Relaxed surfaces of YCoC (P42/mmc)

Miller indices refer to the conventional cell with roughly a = 3.6 Å, c = 6.9 Å. A slab's termination, or an adsorbate's site, needn't be the most stable one. Unless it was free, the lattice is the bulk crystal's, which may come from another functional.

A (001) slab with H added as an adsorbate (16 C, 16 Co, 1 H and 16 Y atoms, net moment 1.7 μB), relaxed in r2SCAN with the first 26 atoms held:
49
Lattice="7.2697 0 0 0 7.2697 0 0 0 29.1664" pbc="T T F"
Y 3.635 0 6.652
Y 0 3.635 6.652
Co 1.817 1.817 8.13
Co 5.452 5.452 8.13
C 1.881 0 8.162
C 5.388 0 8.162
Co 5.452 1.817 8.153
C 1.754 3.635 8.162
C 5.516 3.635 8.162
Co 1.817 5.452 8.153
Y 0 0 9.747
Y 3.635 3.635 9.747
Y 3.635 0 9.944
Y 0 3.635 9.944
C 0.003 1.798 11.594
Co 1.817 1.817 11.605
C 3.632 1.837 11.594
Co 5.452 1.817 11.627
C 3.638 5.433 11.594
Co 1.817 5.452 11.627
Co 5.452 5.452 11.605
C 7.267 5.472 11.594
Y 0 0 13.308
Y 3.635 3.635 13.308
Y 3.635 0 13.358
Y 0 3.635 13.358
Co 5.453 1.817 15.045
Co 1.818 5.451 15.014
Co 5.452 5.452 15.025
Co 1.817 1.816 15.13
C 1.807 3.634 15.081
C 5.476 3.643 15.055
C 1.828 7.268 15.081
C 5.429 7.26 15.055
Y 3.675 3.687 16.735
Y 7.23 7.213 16.735
Y 7.264 3.721 16.907
Y 3.641 7.179 16.908
Co 1.817 1.817 18.108
C 0.012 1.786 18.354
C 3.621 1.845 18.355
Co 5.452 1.817 18.472
Co 1.816 5.449 18.516
C 3.605 5.35 18.652
Co 5.452 5.446 18.724
C 0.028 5.549 18.652
Y 0.686 0.298 19.996
Y 2.942 3.333 19.996
H 1.813 1.815 21.3

A (001) slab with H added as an adsorbate (16 C, 16 Co, 1 H and 16 Y atoms), relaxed in r2SCAN with the first 26 atoms held:
49
Lattice="7.2697 0 0 0 7.2697 0 0 0 29.1664" pbc="T T F"
Y 3.635 0 6.652
Y 0 3.635 6.652
Co 1.817 1.817 8.13
Co 5.452 5.452 8.13
C 1.881 0 8.162
C 5.388 0 8.162
Co 5.452 1.817 8.153
C 1.754 3.635 8.162
C 5.516 3.635 8.162
Co 1.817 5.452 8.153
Y 0 0 9.747
Y 3.635 3.635 9.747
Y 3.635 0 9.944
Y 0 3.635 9.944
C 0.003 1.798 11.594
Co 1.817 1.817 11.605
C 3.632 1.837 11.594
Co 5.452 1.817 11.627
C 3.638 5.433 11.594
Co 1.817 5.452 11.627
Co 5.452 5.452 11.605
C 7.267 5.472 11.594
Y 0 0 13.308
Y 3.635 3.635 13.308
Y 3.635 0 13.358
Y 0 3.635 13.358
Co 5.452 1.817 15.022
C 1.837 0.005 15.07
Co 1.817 1.817 15.059
C 1.798 3.63 15.07
C 5.471 3.637 15.069
Co 1.817 5.452 15.056
Co 5.452 5.452 15.067
C 5.433 7.267 15.069
Y 7.269 0.014 16.723
Y 3.636 3.621 16.723
Y 3.645 0.031 16.914
Y 7.26 3.604 16.914
C 3.615 5.412 18.436
C 0.02 5.493 18.436
Co 1.817 5.452 18.416
Co 5.452 1.817 18.549
C 7.266 1.727 18.553
Co 1.817 1.817 18.571
C 3.639 1.908 18.553
Co 5.452 5.452 18.627
Y 3.744 3.745 20.024
Y 7.161 7.159 20.024
H 5.452 5.452 20.288

A (001) slab (16 C, 16 Co and 16 Y atoms, net moment 0.1 μB), relaxed in r2SCAN with the first 26 atoms held:
48
Lattice="7.2697 0 0 0 7.2697 0 0 0 29.1664" pbc="T T F"
Y 3.635 0 6.652
Y 0 3.635 6.652
Co 1.817 1.817 8.13
Co 5.452 5.452 8.13
C 1.881 0 8.162
C 5.388 0 8.162
Co 5.452 1.817 8.153
C 1.754 3.635 8.162
C 5.516 3.635 8.162
Co 1.817 5.452 8.153
Y 0 0 9.747
Y 3.635 3.635 9.747
Y 3.635 0 9.944
Y 0 3.635 9.944
C 0.003 1.798 11.594
Co 1.817 1.817 11.605
C 3.632 1.837 11.594
Co 5.452 1.817 11.627
C 3.638 5.433 11.594
Co 1.817 5.452 11.627
Co 5.452 5.452 11.605
C 7.267 5.472 11.594
Y 0 0 13.308
Y 3.635 3.635 13.308
Y 3.635 0 13.358
Y 0 3.635 13.358
Co 5.452 1.817 15.037
Co 1.818 5.452 15.039
C 1.837 0.003 15.072
Co 1.817 1.817 15.06
C 1.798 3.632 15.072
C 5.472 3.638 15.073
Co 5.452 5.452 15.062
C 5.432 7.267 15.072
Y 0 0.001 16.722
Y 3.634 3.633 16.722
Y 3.635 0 16.92
Y 0 3.634 16.921
C 0 1.751 18.505
Co 1.817 1.815 18.532
Co 5.452 1.82 18.517
C 3.634 1.882 18.505
C 3.634 5.388 18.502
Co 5.451 5.45 18.538
C -0.001 5.517 18.502
Co 1.817 5.454 18.508
Y 3.615 3.636 20.013
Y 0.013 7.268 20.014
